Relaxed structures from a DFT study of O on N's site in a stack of monoclinic HfO2(010) between TiN(001) electrodes with 3.7 more O per nm²

They can include metastable forms and reference structures, such as a clean host or a free molecule. Learned potentials proposed many of the starting structures, and made any amorphous part.

A periodic cell (Hf56N59O121Ti60), relaxed in r2SCAN:
296
Lattice="10.59 0 0 3.6134 10.0883 0 -0.6001 1.0899 30.2853" pbc="T T T"
N 8.749 0.352 0.037
Ti 4.934 3.268 -0.002
N 4.667 1.212 0.092
N 11.134 2.062 0.088
N 7.013 2.9 0.1
N 2.922 3.763 0.055
N 9.379 4.551 0.112
N 11.788 6.222 0.078
N 7.65 7.093 0.092
N 3.515 7.976 0.068
N 10.008 8.761 0.133
N 5.904 9.664 0.088
N 5.294 5.448 0.155
N 6.717 0.802 2.129
N 2.6 1.646 2.112
Ti 11.123 2.063 2.147
N 9.073 2.472 2.12
Ti 7.019 2.902 2.106
N 4.969 3.315 2.12
N 11.449 4.154 2.115
N 3.229 5.851 2.121
N 9.704 6.662 2.121
N 5.594 7.544 2.109
N 12.062 8.351 2.112
N 7.961 9.203 2.142
N 3.841 10.055 2.107
Ti 8.766 0.374 2.156
Ti 4.675 1.211 2.183
Ti 2.914 3.745 2.161
Ti 9.379 4.55 2.184
N 7.333 4.989 2.156
Ti 5.293 5.426 2.192
Ti 11.759 6.237 2.182
Ti 7.646 7.097 2.182
Ti 3.531 7.968 2.174
Ti 10.01 8.784 2.179
Ti 5.905 9.649 2.172
Ti 9.157 2.445 4.246
Ti 4.89 3.341 4.234
Ti 5.589 7.532 4.237
Ti 12.069 8.37 4.247
N 8.769 0.376 4.272
Ti 6.714 0.703 4.286
N 4.668 1.225 4.271
Ti 2.58 1.642 4.265
N 11.142 2.055 4.268
O 7.024 2.899 4.279
N 2.904 3.75 4.262
Ti 11.47 4.159 4.288
N 9.381 4.564 4.275
Ti 7.338 5.079 4.313
N 5.282 5.423 4.273
Ti 3.234 5.857 4.277
N 11.761 6.264 4.269
Ti 9.704 6.688 4.262
N 7.646 7.113 4.267
N 3.535 7.951 4.266
N 10.015 8.764 4.279
Ti 7.956 9.189 4.293
N 5.9 9.626 4.263
Ti 3.837 10.048 4.288
Ti 8.768 0.375 6.388
N 6.715 0.794 6.424
Ti 4.665 1.247 6.357
N 2.599 1.64 6.418
Ti 0.539 2.074 6.39
N 9.08 2.471 6.426
N 4.976 3.318 6.39
Ti 2.923 3.755 6.36
N 11.453 4.171 6.428
Ti 9.384 4.547 6.362
N 7.336 4.973 6.431
Ti 5.287 5.413 6.353
N 3.222 5.859 6.42
Ti 11.749 6.277 6.357
N 9.697 6.67 6.42
Ti 7.636 7.076 6.353
N 5.595 7.525 6.393
Ti 3.535 7.959 6.358
N 12.064 8.368 6.42
Ti 10.023 8.787 6.382
N 7.964 9.208 6.423
Ti 5.911 9.617 6.354
N 3.85 10.053 6.423
Ti 7.031 2.876 6.455
N 8.777 0.365 8.45
N 4.646 1.222 8.449
N 2.922 3.765 8.404
N 7.632 7.084 8.387
N 3.542 7.974 8.42
N 5.913 9.625 8.44
Ti 2.576 1.595 8.55
N 0.567 2.075 8.498
N 7.021 2.86 8.455
N 9.416 4.545 8.48
N 5.273 5.428 8.453
N 11.731 6.303 8.462
N 10.007 8.76 8.485
Ti 7.974 9.252 8.549
Ti 6.743 0.825 8.562
Ti 11.5 4.244 8.582
Ti 7.307 4.915 8.567
Ti 3.263 5.943 8.565
Ti 9.645 6.622 8.569
Ti 5.702 7.505 8.648
Ti 3.827 9.972 8.575
Ti 9.184 2.484 8.679
Ti 4.857 3.335 8.658
Ti 11.977 8.345 8.72
O 4.798 3.279 10.46
O 1.243 4.259 10.531
O 7.298 4.508 10.497
O 3.212 6.378 10.465
O 9.26 6.646 10.464
O 5.806 7.585 10.458
O 8.173 9.33 10.517
O 6.997 0.916 10.577
O 2.376 1.508 10.551
O 9.412 2.26 10.593
O 11.731 8.555 10.615
O 3.615 9.85 10.557
Hf 0.759 2.481 11.422
Hf 6.406 2.733 11.428
Hf 9.784 8.362 11.443
Hf 4.202 8.034 11.474
Hf 12.416 10.468 11.633
Hf 7.108 10.479 11.884
Hf 2.553 5.253 11.998
Hf 8.072 5.627 11.967
O 5.063 1.504 12.543
O 10.27 1.432 12.79
O 4.123 6.532 12.802
O 9.548 6.819 12.843
O 5.638 9.164 12.775
O 10.977 9.271 12.937
O 7.666 1.709 13.003
O 1.129 3.927 12.992
O 6.518 4.096 12.975
O 9.086 4.289 13.03
O 2.967 9.043 12.967
O 2.31 1.579 13.142
O 3.75 4.085 13.099
O 8.332 9.155 13.056
O 12.154 6.507 13.187
O 6.846 6.603 13.184
Hf 5.235 5.386 14.011
Hf 10.546 5.442 14.025
Hf 4.405 10.408 14.031
Hf 9.716 10.521 14.021
Hf 7.909 3.225 14.45
Hf 12.323 8.209 14.447
Hf 2.562 3.147 14.509
Hf 7.055 8.188 14.458
O 0.919 2.016 15.243
O 6.224 2.118 15.152
O 5.379 7.112 15.188
O 10.703 7.118 15.238
O 9.336 4.535 15.541
O 3.17 9.552 15.506
O 5.848 9.575 15.517
O 8.498 9.599 15.528
O 11.127 9.613 15.539
O 1.373 4.54 15.564
O 4.039 4.529 15.567
O 6.69 4.56 15.575
O 3.584 2.039 15.859
O 8.84 2.064 15.854
O 2.717 7.101 15.858
O 8.018 7.12 15.868
Hf 10.536 3.136 16.611
Hf 5.256 3.154 16.616
Hf 4.401 8.169 16.599
Hf 9.706 8.207 16.608
Hf 2.646 5.415 17.047
Hf 7.109 10.451 17.037
Hf 12.39 10.467 17.045
Hf 7.947 5.422 17.057
O 5.194 1.436 17.745
O 10.464 1.438 17.761
O 4.343 6.481 17.756
O 9.638 6.493 17.758
O 1.212 4.027 18.087
O 6.51 4.033 18.097
O 3.016 9.067 18.145
O 5.669 9.072 18.064
O 10.966 9.084 18.079
O 3.861 4.02 18.161
O 9.151 4.029 18.163
O 8.315 9.07 18.155
O 2.546 1.437 18.485
O 7.836 1.449 18.494
O 6.995 6.486 18.495
O 12.293 6.483 18.496
Hf 5.288 5.412 19.202
Hf 10.583 5.416 19.197
Hf 4.449 10.453 19.186
Hf 9.746 10.465 19.2
Hf 2.586 3.148 19.627
Hf 7.883 3.16 19.641
Hf 7.045 8.201 19.626
Hf 12.34 8.197 19.631
O 0.883 2.076 20.333
O 6.173 2.087 20.341
O 5.337 7.127 20.332
O 10.63 7.13 20.331
O 1.366 4.529 20.748
O 4.017 4.543 20.672
O 9.316 4.546 20.681
O 3.181 9.584 20.663
O 5.822 9.58 20.729
O 8.471 9.593 20.665
O 11.12 9.586 20.74
O 6.663 4.54 20.762
O 3.525 2.087 21.081
O 8.845 2.087 21.066
O 2.694 7.12 21.069
O 7.99 7.131 21.07
Hf 10.532 3.147 21.783
Hf 5.223 3.162 21.79
Hf 4.385 8.191 21.771
Hf 9.687 8.197 21.781
Hf 2.627 5.406 22.219
Hf 7.931 5.443 22.228
Hf 7.076 10.458 22.212
Hf 12.386 10.477 22.217
O -0.12 1.46 22.973
O 5.135 1.485 22.968
O 4.314 6.493 22.958
O 9.616 6.512 22.969
O 1.205 4.001 23.288
O 3.834 4.013 23.296
O 6.485 4.037 23.309
O 9.163 4.061 23.321
O 2.996 9.078 23.285
O 5.642 9.053 23.252
O 8.294 9.083 23.26
O 10.959 9.073 23.264
O 7.8 1.509 23.584
O 1.63 6.495 23.591
O 6.954 6.5 23.637
O 2.496 1.406 23.675
Hf 9.771 10.468 24.32
Hf 5.278 5.423 24.368
Hf 10.599 5.404 24.38
Hf 4.424 10.389 24.377
Hf 2.615 3.093 24.805
Hf 7.927 3.207 24.798
Hf 7.099 8.223 24.817
Hf 12.374 8.172 24.802
O 5.484 7.01 25.638
O 10.768 7.107 25.639
O 6.409 1.948 25.685
O 8.581 9.528 25.728
O 1.054 1.816 25.822
O 3.998 4.459 25.767
O 3.247 9.324 25.796
O 11.203 9.689 25.835
O 1.354 4.342 25.891
O 9.364 4.57 25.86
O 5.814 9.513 25.854
O 9.04 2.091 26.035
O 2.782 6.795 25.986
O 8.21 7.078 26.025
O 6.693 4.452 26.05
O 3.656 2.023 26.284
Hf 9.778 8.361 26.828
Hf 5.224 3.142 26.944
Hf 4.259 7.983 26.856
Hf 10.502 3.148 27.194
Hf 7.958 1.05 27.406
Hf 2.541 5.25 27.386
Hf 8.136 5.579 27.362
Hf 5.934 10.881 27.392
O 9.9 1.26 28.235
O 11.184 5.055 28.213
O 6.335 2.014 28.273
O 1.724 2.606 28.252
O 8.713 3.752 28.263
O 4.153 4.285 28.306
O 5.028 9.103 28.333
O 11.091 9.355 28.294
O 6.521 6.035 28.361
O 3.066 6.969 28.364
O 9.117 7.242 28.361
O 7.527 10.334 28.375
Ti 10.945 5.266 30.119
Ti 3.155 11.125 30.143
Ti 6.624 6.122 30.169
Ti 5.023 8.711 30.248
Ti 11.412 9.376 30.24
Ti 7.457 10.285 30.182
Ti 6.139 1.907 30.267
Ti 1.964 2.676 30.253
Ti 8.511 3.635 30.26
Ti 2.684 6.998 30.252
Ti 9.069 7.667 30.266
